Relaxed surfaces of K5F7Mg2Se2Cu10Sb4 (I4/mmm)

Miller indices refer to the conventional cell with roughly a = 4.0 Å, c = 61.6 Å. A slab's termination, or an adsorbate's site, needn't be the most stable one. Unless it was free, the lattice is the bulk crystal's, which may come from another functional.

A (001) slab (10 Cu, 7 F, 5 K, 2 Mg, 4 Sb and 2 Se atoms), relaxed in r2SCAN with the first 15 atoms held:
30
Lattice="4.0219 0 0 0 4.0219 0 0 0 43.4925" pbc="T T F"
K 0 0 6.516
F 2.011 2.011 6.507
Mg 2.011 2.011 8.448
F 2.011 0 8.487
F 0 2.011 8.487
K 0 0 10.386
Se 2.011 2.011 11.566
Cu 2.011 0 13.193
Cu 0 2.011 13.193
Cu 2.011 2.011 14.831
Sb 0 0 14.941
Sb 2.011 2.011 17.434
Cu 0 0 17.588
Cu 2.011 0 19.206
Cu 0 2.011 19.206
Cu 2.011 2.011 20.816
Sb 0 0 20.97
Sb 2.011 2.011 23.453
Cu 0 0 23.569
Cu 2.011 0 25.21
Cu 0 2.011 25.21
Se 0 0 26.816
K 2.011 2.011 28.043
F 2.011 0 29.919
F 0 2.011 29.919
Mg 0 0 29.962
F 0 0 31.917
K 2.011 2.011 31.878
F 2.011 2.011 34.412
K 0 0 34.543

A (001) slab with O added as an adsorbate (40 Cu, 28 F, 20 K, 8 Mg, 1 O, 16 Sb and 8 Se atoms), relaxed in r2SCAN with the first 60 atoms held:
121
Lattice="8.0437 0 0 0 8.0437 0 0 0 43.4925" pbc="T T F"
K 0 0 6.512
K 4.022 0 6.512
K 0 4.022 6.512
K 4.022 4.022 6.512
F 2.011 2.011 6.595
F 6.033 2.011 6.595
F 2.011 6.033 6.595
F 6.033 6.033 6.595
F 0 0 9.113
F 4.022 0 9.113
F 0 4.022 9.113
F 4.022 4.022 9.113
K 2.011 2.011 9.151
K 6.033 2.011 9.151
K 2.011 6.033 9.151
K 6.033 6.033 9.151
Mg 0 0 11.088
F 2.011 0 11.076
Mg 4.022 0 11.088
F 6.033 0 11.076
F 0 2.011 11.076
F 4.022 2.011 11.076
Mg 0 4.022 11.088
F 2.011 4.022 11.076
Mg 4.022 4.022 11.088
F 6.033 4.022 11.076
F 0 6.033 11.076
F 4.022 6.033 11.076
K 2.011 2.011 12.966
K 6.033 2.011 12.966
K 2.011 6.033 12.966
K 6.033 6.033 12.966
Se 0 0 14.146
Se 4.022 0 14.146
Se 0 4.022 14.146
Se 4.022 4.022 14.146
Cu 2.011 0 15.773
Cu 6.033 0 15.773
Cu 0 2.011 15.773
Cu 4.022 2.011 15.773
Cu 2.011 4.022 15.773
Cu 6.033 4.022 15.773
Cu 0 6.033 15.773
Cu 4.022 6.033 15.773
Cu 0 0 17.412
Cu 4.022 0 17.412
Cu 0 4.022 17.412
Cu 4.022 4.022 17.412
Sb 2.011 2.011 17.521
Sb 6.033 2.011 17.521
Sb 2.011 6.033 17.521
Sb 6.033 6.033 17.521
Sb 0 0 20.014
Sb 4.022 0 20.014
Sb 0 4.022 20.014
Sb 4.022 4.022 20.014
Cu 2.011 2.011 20.168
Cu 6.033 2.011 20.168
Cu 2.011 6.033 20.168
Cu 6.033 6.033 20.168
Cu 2.011 0 21.776
Cu 0 2.011 21.776
Cu 4.022 2.011 21.776
Cu 2.011 4.022 21.776
Cu 6.033 4.024 21.778
Cu 4.024 6.033 21.778
Cu 8.041 6.033 21.778
Cu 6.033 8.041 21.778
Cu 0.001 0.001 23.387
Cu 4.021 0.001 23.387
Cu 0.001 4.021 23.387
Cu 4.021 4.021 23.387
Sb 2.011 2.011 23.552
Sb 6.033 2.011 23.55
Sb 2.011 6.033 23.55
Sb 6.033 6.033 23.558
Sb 0.015 0.015 26.009
Sb 4.007 0.015 26.009
Sb 0.015 4.007 26.009
Sb 4.007 4.007 26.009
Cu 2.011 2.011 26.181
Cu 6.033 2.011 26.167
Cu 2.011 6.033 26.167
Cu 6.033 6.033 26.168
Cu 2.011 0.021 27.835
Cu 6.033 0.017 27.779
Cu 0.021 2.011 27.835
Cu 4.001 2.011 27.835
Cu 2.011 4.001 27.835
Cu 6.033 4.005 27.779
Cu 0.017 6.033 27.779
Cu 4.005 6.033 27.779
Se 6.033 6.033 29.225
Se 6.033 2.011 29.283
Se 2.011 6.033 29.283
Se 2.011 2.011 29.405
K 4.103 4.103 30.923
K 7.963 4.103 30.923
K 4.103 7.963 30.923
K 7.963 7.963 30.923
F 4.086 2.011 32.513
F 7.979 2.011 32.513
F 2.011 4.086 32.513
F 2.011 7.979 32.513
Mg 2.011 2.011 32.582
F 6.033 4.043 32.806
F 4.043 6.033 32.806
F 8.023 6.033 32.806
F 6.033 8.023 32.806
Mg 6.033 2.011 33.074
Mg 2.011 6.033 33.074
Mg 6.033 6.033 33.302
F 2.011 2.011 34.403
F 6.033 2.011 34.967
F 2.011 6.033 34.967
F 6.033 6.033 35.162
K 0.324 0.324 35.645
K 3.698 0.324 35.645
K 0.324 3.698 35.645
K 3.698 3.698 35.645
O 2.011 2.011 36.863

A (001) slab with O added as an adsorbate (40 Cu, 28 F, 20 K, 8 Mg, 1 O, 16 Sb and 8 Se atoms), relaxed in r2SCAN with the first 60 atoms held:
121
Lattice="8.0437 0 0 0 8.0437 0 0 0 43.4925" pbc="T T F"
K 0 0 6.512
K 4.022 0 6.512
K 0 4.022 6.512
K 4.022 4.022 6.512
F 2.011 2.011 6.595
F 6.033 2.011 6.595
F 2.011 6.033 6.595
F 6.033 6.033 6.595
F 0 0 9.113
F 4.022 0 9.113
F 0 4.022 9.113
F 4.022 4.022 9.113
K 2.011 2.011 9.151
K 6.033 2.011 9.151
K 2.011 6.033 9.151
K 6.033 6.033 9.151
Mg 0 0 11.088
F 2.011 0 11.076
Mg 4.022 0 11.088
F 6.033 0 11.076
F 0 2.011 11.076
F 4.022 2.011 11.076
Mg 0 4.022 11.088
F 2.011 4.022 11.076
Mg 4.022 4.022 11.088
F 6.033 4.022 11.076
F 0 6.033 11.076
F 4.022 6.033 11.076
K 2.011 2.011 12.966
K 6.033 2.011 12.966
K 2.011 6.033 12.966
K 6.033 6.033 12.966
Se 0 0 14.146
Se 4.022 0 14.146
Se 0 4.022 14.146
Se 4.022 4.022 14.146
Cu 2.011 0 15.773
Cu 6.033 0 15.773
Cu 0 2.011 15.773
Cu 4.022 2.011 15.773
Cu 2.011 4.022 15.773
Cu 6.033 4.022 15.773
Cu 0 6.033 15.773
Cu 4.022 6.033 15.773
Cu 0 0 17.412
Cu 4.022 0 17.412
Cu 0 4.022 17.412
Cu 4.022 4.022 17.412
Sb 2.011 2.011 17.521
Sb 6.033 2.011 17.521
Sb 2.011 6.033 17.521
Sb 6.033 6.033 17.521
Sb 0 0 20.014
Sb 4.022 0 20.014
Sb 0 4.022 20.014
Sb 4.022 4.022 20.014
Cu 2.011 2.011 20.168
Cu 6.033 2.011 20.168
Cu 2.011 6.033 20.168
Cu 6.033 6.033 20.168
Cu 2.011 0.004 21.778
Cu 6.033 0.003 21.777
Cu 0.001 2.016 21.777
Cu 4.023 2.016 21.778
Cu 2.011 4.026 21.778
Cu 6.033 4.025 21.777
Cu 0 6.037 21.778
Cu 4.021 6.037 21.778
Cu 0 0.008 23.386
Cu 4.023 0.009 23.387
Cu 0 4.03 23.386
Cu 4.022 4.03 23.389
Sb 2.012 2.017 23.555
Sb 6.034 2.017 23.555
Sb 2.011 6.04 23.555
Sb 6.033 6.039 23.554
Sb 4.027 0.023 26.009
Sb 8.041 0.023 26.005
Sb 4.027 4.044 26.012
Sb 8.042 4.044 26.007
Cu 2.011 2.04 26.176
Cu 6.033 2.039 26.177
Cu 2.012 6.061 26.175
Cu 6.034 6.061 26.177
Cu 2.011 0.033 27.801
Cu 6.036 0.033 27.817
Cu 4.029 2.029 27.813
Cu 8.04 2.031 27.809
Cu 2.01 4.054 27.805
Cu 6.038 4.053 27.818
Cu 4.028 6.055 27.811
Cu 8.041 6.053 27.807
Se 2.008 2.043 29.285
Se 6.041 2.045 29.309
Se 2.007 6.074 29.283
Se 6.041 6.072 29.304
K 4.009 0.037 30.95
K 3.991 4.066 30.905
K 0.012 0.04 30.967
K 0.041 4.065 30.974
F 6.012 4.075 32.587
F 2.016 0.044 32.709
F 6.018 0.048 32.715
F 0.013 2.054 32.748
F 4.012 2.076 32.658
F 0.011 6.085 32.747
F 4.013 6.059 32.679
F 2.047 4.07 32.757
Mg 6.041 2.071 33.038
Mg 2.015 2.023 33.15
Mg 6.044 6.071 33.054
Mg 2.009 6.112 33.155
F 5.836 2.285 34.872
K 3.975 4.083 34.941
F 5.85 5.888 34.896
F 2.207 2.116 35.005
F 2.182 6.019 35.011
K 4.713 0.079 35.824
K 7.96 2.067 36.295
K 7.967 6.195 36.332
O 6.858 0.113 37.07

A (001) slab with O added as an adsorbate (40 Cu, 28 F, 20 K, 8 Mg, 1 O, 16 Sb and 8 Se atoms), relaxed in r2SCAN with the first 60 atoms held:
121
Lattice="8.0437 0 0 0 8.0437 0 0 0 43.4925" pbc="T T F"
K 0 0 6.516
K 4.022 0 6.516
F 2.011 2.011 6.507
F 6.033 2.011 6.507
K 0 4.022 6.516
K 4.022 4.022 6.516
F 2.011 6.033 6.507
F 6.033 6.033 6.507
Mg 2.011 2.011 8.448
Mg 6.033 2.011 8.448
Mg 2.011 6.033 8.448
Mg 6.033 6.033 8.448
F 2.011 0 8.487
F 6.033 0 8.487
F 0 2.011 8.487
F 4.022 2.011 8.487
F 2.011 4.022 8.487
F 6.033 4.022 8.487
F 0 6.033 8.487
F 4.022 6.033 8.487
K 0 0 10.386
K 4.022 0 10.386
K 0 4.022 10.386
K 4.022 4.022 10.386
Se 2.011 2.011 11.566
Se 6.033 2.011 11.566
Se 2.011 6.033 11.566
Se 6.033 6.033 11.566
Cu 2.011 0 13.193
Cu 6.033 0 13.193
Cu 0 2.011 13.193
Cu 4.022 2.011 13.193
Cu 2.011 4.022 13.193
Cu 6.033 4.022 13.193
Cu 0 6.033 13.193
Cu 4.022 6.033 13.193
Cu 2.011 2.011 14.831
Cu 6.033 2.011 14.831
Cu 2.011 6.033 14.831
Cu 6.033 6.033 14.831
Sb 0 0 14.941
Sb 4.022 0 14.941
Sb 0 4.022 14.941
Sb 4.022 4.022 14.941
Sb 2.011 2.011 17.434
Sb 6.033 2.011 17.434
Sb 2.011 6.033 17.434
Sb 6.033 6.033 17.434
Cu 0 0 17.588
Cu 4.022 0 17.588
Cu 0 4.022 17.588
Cu 4.022 4.022 17.588
Cu 2.011 0 19.206
Cu 6.033 0 19.206
Cu 0 2.011 19.206
Cu 4.022 2.011 19.206
Cu 2.011 4.022 19.206
Cu 6.033 4.022 19.206
Cu 0 6.033 19.206
Cu 4.022 6.033 19.206
Cu 2.01 2.01 20.819
Cu 6.032 2.01 20.818
Cu 2.01 6.031 20.82
Cu 6.032 6.031 20.819
Sb 4.021 4.02 20.984
Sb 8.043 4.021 20.983
Sb 4.021 8.042 20.983
Sb 8.043 8.042 20.983
Sb 2.002 2.003 23.436
Sb 6.031 2.003 23.434
Sb 2.002 6.027 23.439
Sb 6.031 6.027 23.437
Cu 4.016 4.013 23.608
Cu 8.038 4.013 23.609
Cu 4.016 8.036 23.608
Cu 8.038 8.035 23.61
Cu 4.018 2 25.234
Cu 8.037 1.998 25.247
Cu 2 4.015 25.24
Cu 6.03 4.014 25.238
Cu 4.017 6.025 25.237
Cu 8.037 6.024 25.249
Cu 1.998 8.038 25.245
Cu 6.029 8.039 25.243
Se 4.017 4.008 26.711
Se 8.034 4.005 26.729
Se 4.014 8.037 26.718
Se 8.03 8.034 26.737
K 2.023 2.004 28.403
K 6.001 2.008 28.431
K 2.02 6.011 28.387
K 6.001 6.006 28.396
F 0 1.98 30.136
F 2.035 4.009 30.142
F 4.008 6.038 30.14
F 8.029 5.983 30.08
F 1.978 8.027 30.105
F 5.993 8.016 30.143
F 4 2.019 30.212
F 6.033 4.021 30.201
Mg 0.013 3.975 30.54
Mg 8.003 8.004 30.495
Mg 3.99 0.002 30.592
Mg 4.029 4.024 30.631
F 8.041 7.777 32.331
F 0.206 4.065 32.381
F 3.741 7.967 32.429
F 4.012 4.334 32.469
K 1.959 6.018 32.805
K 6.191 5.903 32.937
K 1.814 1.81 33.047
K 6.12 1.671 34.338
F 3.497 2.472 35.065
F 6.778 4.415 35.114
F 5.303 7.225 35.073
O 0.522 1.052 35.226
K 4.324 4.781 35.311
F 1.978 5.783 35.398
K 2.96 0.127 35.677
K 0.966 3.418 35.792
K 7.683 6.84 35.857

A (001) slab with O2H added as an adsorbate (40 Cu, 28 F, 1 H, 20 K, 8 Mg, 2 O, 16 Sb and 8 Se atoms), relaxed in r2SCAN with the first 60 atoms held:
123
Lattice="8.0437 0 0 0 8.0437 0 0 0 43.4925" pbc="T T F"
K 0 0 6.512
K 4.022 0 6.512
K 0 4.022 6.512
K 4.022 4.022 6.512
F 2.011 2.011 6.595
F 6.033 2.011 6.595
F 2.011 6.033 6.595
F 6.033 6.033 6.595
F 0 0 9.113
F 4.022 0 9.113
F 0 4.022 9.113
F 4.022 4.022 9.113
K 2.011 2.011 9.151
K 6.033 2.011 9.151
K 2.011 6.033 9.151
K 6.033 6.033 9.151
Mg 0 0 11.088
F 2.011 0 11.076
Mg 4.022 0 11.088
F 6.033 0 11.076
F 0 2.011 11.076
F 4.022 2.011 11.076
Mg 0 4.022 11.088
F 2.011 4.022 11.076
Mg 4.022 4.022 11.088
F 6.033 4.022 11.076
F 0 6.033 11.076
F 4.022 6.033 11.076
K 2.011 2.011 12.966
K 6.033 2.011 12.966
K 2.011 6.033 12.966
K 6.033 6.033 12.966
Se 0 0 14.146
Se 4.022 0 14.146
Se 0 4.022 14.146
Se 4.022 4.022 14.146
Cu 2.011 0 15.773
Cu 6.033 0 15.773
Cu 0 2.011 15.773
Cu 4.022 2.011 15.773
Cu 2.011 4.022 15.773
Cu 6.033 4.022 15.773
Cu 0 6.033 15.773
Cu 4.022 6.033 15.773
Cu 0 0 17.412
Cu 4.022 0 17.412
Cu 0 4.022 17.412
Cu 4.022 4.022 17.412
Sb 2.011 2.011 17.521
Sb 6.033 2.011 17.521
Sb 2.011 6.033 17.521
Sb 6.033 6.033 17.521
Sb 0 0 20.014
Sb 4.022 0 20.014
Sb 0 4.022 20.014
Sb 4.022 4.022 20.014
Cu 2.011 2.011 20.168
Cu 6.033 2.011 20.168
Cu 2.011 6.033 20.168
Cu 6.033 6.033 20.168
Cu 2.011 0.001 21.778
Cu 6.032 0 21.779
Cu -0.001 2.012 21.779
Cu 4.021 2.013 21.779
Cu 2.011 4.023 21.779
Cu 6.032 4.024 21.78
Cu 4.023 6.033 21.779
Cu 8.042 6.034 21.779
Cu 4.02 0.002 23.391
Cu 8.043 0.003 23.39
Cu 0 4.024 23.391
Cu 4.021 4.024 23.395
Sb 6.032 2.013 23.55
Sb 2.011 6.034 23.55
Sb 2.01 2.013 23.551
Sb 6.032 6.034 23.553
Sb 0.008 0.008 26.018
Sb 4.017 0.01 26.021
Sb 0.007 4.018 26.021
Sb 4.015 4.019 26.028
Cu 2.011 2.015 26.17
Cu 6.034 2.015 26.163
Cu 2.01 6.038 26.163
Cu 6.033 6.037 26.163
Cu 2.012 0.015 27.818
Cu 6.037 0.01 27.794
Cu 0.01 2.011 27.816
Cu 4.013 2.009 27.819
Cu 2.007 4.019 27.82
Cu 6.038 4.021 27.796
Cu 0.005 6.035 27.795
Cu 4.014 6.04 27.797
Se 6.04 2.01 29.327
Se 2.003 6.046 29.331
Se 6.036 6.043 29.308
Se 2.005 2.012 29.389
K 8.008 4.049 30.823
K 4.05 4.052 30.753
K 4.045 8.018 30.823
K 8.024 8.032 30.816
F 4.067 2.031 32.495
F 2.026 4.07 32.482
F 4.015 6.008 32.644
F 2.002 0.004 32.673
Mg 2.041 2.05 32.706
F 8.041 2.008 32.673
F 6 4.022 32.655
F 8.018 6.066 32.678
F 6.06 8.027 32.679
Mg 6.025 1.999 32.907
Mg 1.993 6.027 32.894
Mg 6.01 6.019 32.949
F 2.26 2.27 34.55
F 5.98 2.029 34.8
K 4.064 4.075 34.766
F 2.032 5.983 34.787
F 5.942 5.976 34.836
K 7.831 7.798 34.95
K 3.284 0.2 35.57
K 0.205 3.223 35.633
O 0.972 0.916 36.775
O 1.932 1.881 37.353
H 1.793 1.719 38.291

A (001) slab with O2H added as an adsorbate (40 Cu, 28 F, 1 H, 20 K, 8 Mg, 2 O, 16 Sb and 8 Se atoms), relaxed in r2SCAN with the first 60 atoms held:
123
Lattice="8.0437 0 0 0 8.0437 0 0 0 43.4925" pbc="T T F"
K 0 0 6.512
K 4.022 0 6.512
K 0 4.022 6.512
K 4.022 4.022 6.512
F 2.011 2.011 6.595
F 6.033 2.011 6.595
F 2.011 6.033 6.595
F 6.033 6.033 6.595
F 0 0 9.113
F 4.022 0 9.113
F 0 4.022 9.113
F 4.022 4.022 9.113
K 2.011 2.011 9.151
K 6.033 2.011 9.151
K 2.011 6.033 9.151
K 6.033 6.033 9.151
Mg 0 0 11.088
F 2.011 0 11.076
Mg 4.022 0 11.088
F 6.033 0 11.076
F 0 2.011 11.076
F 4.022 2.011 11.076
Mg 0 4.022 11.088
F 2.011 4.022 11.076
Mg 4.022 4.022 11.088
F 6.033 4.022 11.076
F 0 6.033 11.076
F 4.022 6.033 11.076
K 2.011 2.011 12.966
K 6.033 2.011 12.966
K 2.011 6.033 12.966
K 6.033 6.033 12.966
Se 0 0 14.146
Se 4.022 0 14.146
Se 0 4.022 14.146
Se 4.022 4.022 14.146
Cu 2.011 0 15.773
Cu 6.033 0 15.773
Cu 0 2.011 15.773
Cu 4.022 2.011 15.773
Cu 2.011 4.022 15.773
Cu 6.033 4.022 15.773
Cu 0 6.033 15.773
Cu 4.022 6.033 15.773
Cu 0 0 17.412
Cu 4.022 0 17.412
Cu 0 4.022 17.412
Cu 4.022 4.022 17.412
Sb 2.011 2.011 17.521
Sb 6.033 2.011 17.521
Sb 2.011 6.033 17.521
Sb 6.033 6.033 17.521
Sb 0 0 20.014
Sb 4.022 0 20.014
Sb 0 4.022 20.014
Sb 4.022 4.022 20.014
Cu 2.011 2.011 20.168
Cu 6.033 2.011 20.168
Cu 2.011 6.033 20.168
Cu 6.033 6.033 20.168
Cu 2.012 0.001 21.778
Cu 6.033 0 21.778
Cu 0 2.012 21.778
Cu 4.022 2.012 21.778
Cu 2.012 4.023 21.778
Cu 6.032 4.024 21.779
Cu -0.001 6.034 21.778
Cu 4.023 6.033 21.779
Cu 0 0.002 23.389
Cu 4.022 0.002 23.391
Cu 0 4.023 23.39
Cu 4.022 4.023 23.393
Sb 2.012 2.013 23.55
Sb 6.033 2.013 23.549
Sb 2.012 6.034 23.549
Sb 6.033 6.034 23.552
Sb 0.007 0.011 26.016
Sb 4.018 0.011 26.021
Sb 0.008 4.022 26.018
Sb 4.018 4.021 26.025
Cu 2.013 2.017 26.166
Cu 6.036 2.017 26.162
Cu 2.013 6.039 26.162
Cu 6.035 6.039 26.161
Cu 2.011 0.015 27.813
Cu 6.038 0.013 27.794
Cu 0.01 2.016 27.814
Cu 4.017 2.014 27.816
Cu 2.009 4.021 27.814
Cu 6.039 4.022 27.795
Cu 0.008 6.039 27.793
Cu 4.018 6.041 27.795
Se 6.043 2.015 29.332
Se 2.006 6.044 29.329
Se 6.041 6.044 29.303
Se 2.007 2.016 29.375
K 4.05 4.057 30.765
K 8.017 4.052 30.821
K 4.044 8.021 30.799
K 8.03 8.035 30.82
F 4.055 2.023 32.49
F 2.029 4.056 32.518
F 4.025 6.029 32.647
F 2.02 8.041 32.647
Mg 2.036 2.037 32.735
F 8.042 2.024 32.665
F 6.013 4.042 32.668
F 8.03 6.06 32.679
F 6.042 8.041 32.658
Mg 6.027 2.008 32.877
Mg 1.997 6.026 32.884
Mg 6.032 6.047 32.96
F 2.247 2.173 34.586
F 5.877 2.037 34.754
K 4.045 4.059 34.799
F 2.074 5.964 34.767
F 5.914 6.063 34.84
K 3.774 0.126 35.147
K 8.021 7.853 35.13
K 0.131 3.451 35.411
O 1.7 0.644 37.016
O 0.469 1.477 36.953
H 1.65 0.359 37.933

A (001) slab with O2H added as an adsorbate (40 Cu, 28 F, 1 H, 20 K, 8 Mg, 2 O, 16 Sb and 8 Se atoms), relaxed in r2SCAN with the first 60 atoms held:
123
Lattice="8.0437 0 0 0 8.0437 0 0 0 43.4925" pbc="T T F"
K 0 0 6.516
K 4.022 0 6.516
F 2.011 2.011 6.507
F 6.033 2.011 6.507
K 0 4.022 6.516
K 4.022 4.022 6.516
F 2.011 6.033 6.507
F 6.033 6.033 6.507
Mg 2.011 2.011 8.448
Mg 6.033 2.011 8.448
Mg 2.011 6.033 8.448
Mg 6.033 6.033 8.448
F 2.011 0 8.487
F 6.033 0 8.487
F 0 2.011 8.487
F 4.022 2.011 8.487
F 2.011 4.022 8.487
F 6.033 4.022 8.487
F 0 6.033 8.487
F 4.022 6.033 8.487
K 0 0 10.386
K 4.022 0 10.386
K 0 4.022 10.386
K 4.022 4.022 10.386
Se 2.011 2.011 11.566
Se 6.033 2.011 11.566
Se 2.011 6.033 11.566
Se 6.033 6.033 11.566
Cu 2.011 0 13.193
Cu 6.033 0 13.193
Cu 0 2.011 13.193
Cu 4.022 2.011 13.193
Cu 2.011 4.022 13.193
Cu 6.033 4.022 13.193
Cu 0 6.033 13.193
Cu 4.022 6.033 13.193
Cu 2.011 2.011 14.831
Cu 6.033 2.011 14.831
Cu 2.011 6.033 14.831
Cu 6.033 6.033 14.831
Sb 0 0 14.941
Sb 4.022 0 14.941
Sb 0 4.022 14.941
Sb 4.022 4.022 14.941
Sb 2.011 2.011 17.434
Sb 6.033 2.011 17.434
Sb 2.011 6.033 17.434
Sb 6.033 6.033 17.434
Cu 0 0 17.588
Cu 4.022 0 17.588
Cu 0 4.022 17.588
Cu 4.022 4.022 17.588
Cu 2.011 0 19.206
Cu 6.033 0 19.206
Cu 0 2.011 19.206
Cu 4.022 2.011 19.206
Cu 2.011 4.022 19.206
Cu 6.033 4.022 19.206
Cu 0 6.033 19.206
Cu 4.022 6.033 19.206
Cu 2.011 2.011 20.818
Cu 6.033 2.011 20.82
Cu 2.011 6.033 20.817
Cu 6.033 6.033 20.819
Sb 0 0 20.976
Sb 4.022 0 20.977
Sb 0 4.022 20.977
Sb 4.022 4.022 20.977
Sb 2.01 2.008 23.445
Sb 6.034 2.007 23.45
Sb 2.01 6.033 23.444
Sb 6.034 6.033 23.448
Cu 0 4.02 23.589
Cu 4.022 4.021 23.588
Cu 0 8.042 23.59
Cu 4.021 8.042 23.59
Cu 0.003 2.005 25.232
Cu 4.019 2.009 25.229
Cu 2.011 4.021 25.227
Cu 6.034 4.021 25.228
Cu 0.003 6.033 25.232
Cu 4.021 6.033 25.229
Cu 2.01 8.042 25.234
Cu 6.035 8.04 25.235
Se 0.006 4.02 26.757
Se 4.018 4.023 26.755
Se 0.006 8.039 26.771
Se 4.018 8.042 26.762
K 2.013 2.013 28.246
K 6.031 2.022 28.207
K 2.016 6.028 28.238
K 6.031 6.015 28.224
F 6.028 8.038 29.931
F 4.025 2.024 30.038
F 8.038 2.006 30.041
F 2.015 4.031 30.092
F 6.035 4.019 30.071
F 0.011 6.013 30.075
F 4.016 6.035 30.103
F 2.013 8.033 30.126
Mg 4.054 0.026 30.301
Mg 8.01 0.003 30.281
Mg 4.03 4.008 30.338
Mg 8.041 3.994 30.329
F 7.827 8.021 32.143
F 4.232 0.083 32.168
F 4.064 4.033 32.219
F 8.02 3.972 32.214
K 1.985 6.027 32.212
K 6.084 2.03 32.487
K 6.001 6.032 32.457
K 2.04 1.903 32.659
F 1.983 7.842 34.037
H 1.797 6.508 34.569
O 1.556 5.562 34.803
F 5.614 6.29 34.927
F 6.424 1.772 34.984
K 4.144 0.431 35.149
F 2.575 2.473 35.074
K 7.792 7.588 35.388
K 0.267 3.491 35.492
K 3.836 4.546 35.6
O 1.514 5.656 36.293

A (001) slab (40 Cu, 28 F, 20 K, 8 Mg, 16 Sb and 8 Se atoms), relaxed in r2SCAN with the first 60 atoms held:
120
Lattice="8.0437 0 0 0 8.0437 0 0 0 43.4925" pbc="T T F"
K 0 0 6.516
K 4.022 0 6.516
F 2.011 2.011 6.507
F 6.033 2.011 6.507
K 0 4.022 6.516
K 4.022 4.022 6.516
F 2.011 6.033 6.507
F 6.033 6.033 6.507
Mg 2.011 2.011 8.448
Mg 6.033 2.011 8.448
Mg 2.011 6.033 8.448
Mg 6.033 6.033 8.448
F 2.011 0 8.487
F 6.033 0 8.487
F 0 2.011 8.487
F 4.022 2.011 8.487
F 2.011 4.022 8.487
F 6.033 4.022 8.487
F 0 6.033 8.487
F 4.022 6.033 8.487
K 0 0 10.386
K 4.022 0 10.386
K 0 4.022 10.386
K 4.022 4.022 10.386
Se 2.011 2.011 11.566
Se 6.033 2.011 11.566
Se 2.011 6.033 11.566
Se 6.033 6.033 11.566
Cu 2.011 0 13.193
Cu 6.033 0 13.193
Cu 0 2.011 13.193
Cu 4.022 2.011 13.193
Cu 2.011 4.022 13.193
Cu 6.033 4.022 13.193
Cu 0 6.033 13.193
Cu 4.022 6.033 13.193
Cu 2.011 2.011 14.831
Cu 6.033 2.011 14.831
Cu 2.011 6.033 14.831
Cu 6.033 6.033 14.831
Sb 0 0 14.941
Sb 4.022 0 14.941
Sb 0 4.022 14.941
Sb 4.022 4.022 14.941
Sb 2.011 2.011 17.434
Sb 6.033 2.011 17.434
Sb 2.011 6.033 17.434
Sb 6.033 6.033 17.434
Cu 0 0 17.588
Cu 4.022 0 17.588
Cu 0 4.022 17.588
Cu 4.022 4.022 17.588
Cu 2.011 0 19.206
Cu 6.033 0 19.206
Cu 0 2.011 19.206
Cu 4.022 2.011 19.206
Cu 2.011 4.022 19.206
Cu 6.033 4.022 19.206
Cu 0 6.033 19.206
Cu 4.022 6.033 19.206
Cu 2.011 2.012 20.816
Cu 6.033 2.012 20.816
Cu 2.011 6.034 20.816
Cu 6.033 6.034 20.816
Sb 0 0.001 20.971
Sb 4.022 0.001 20.971
Sb 0 4.023 20.971
Sb 4.022 4.023 20.971
Sb 2.014 2.022 23.456
Sb 6.036 2.022 23.456
Sb 2.014 6.042 23.456
Sb 6.036 6.042 23.456
Cu 0.003 0.011 23.57
Cu 4.025 0.011 23.57
Cu 0.003 4.032 23.572
Cu 4.025 4.032 23.571
Cu 2.015 0.01 25.211
Cu 6.037 0.011 25.211
Cu 0.003 2.024 25.213
Cu 4.026 2.024 25.212
Cu 2.015 4.032 25.214
Cu 6.037 4.032 25.214
Cu 0.003 6.045 25.213
Cu 4.026 6.045 25.212
Se 0.005 0.017 26.82
Se 4.027 0.016 26.818
Se 0.005 4.038 26.825
Se 4.027 4.038 26.823
K 2.017 2.026 28.052
K 6.038 2.026 28.051
K 2.017 6.05 28.052
K 6.038 6.05 28.052
F 2.018 0.018 29.925
F 6.04 0.018 29.927
F 0.006 2.027 29.926
F 4.029 2.028 29.926
F 2.018 4.04 29.924
F 6.039 4.039 29.926
F 0.007 6.051 29.925
F 4.029 6.051 29.926
Mg 0.007 0.017 29.972
Mg 4.029 0.017 29.974
Mg 0.007 4.039 29.967
Mg 4.028 4.039 29.969
F 0.009 0.017 31.927
F 4.029 0.017 31.928
K 2.015 2.027 31.885
K 6.04 2.03 31.885
F 0.006 4.04 31.925
F 4.027 4.04 31.926
K 2.019 6.049 31.884
K 6.041 6.049 31.887
F 1.999 2.004 34.422
F 6.029 2.025 34.422
F 2.026 6.028 34.419
F 6.043 6.048 34.423
K 0.021 0.029 34.553
K 4.041 0.007 34.556
K 4.018 4.039 34.553
K 8.039 4.044 34.553
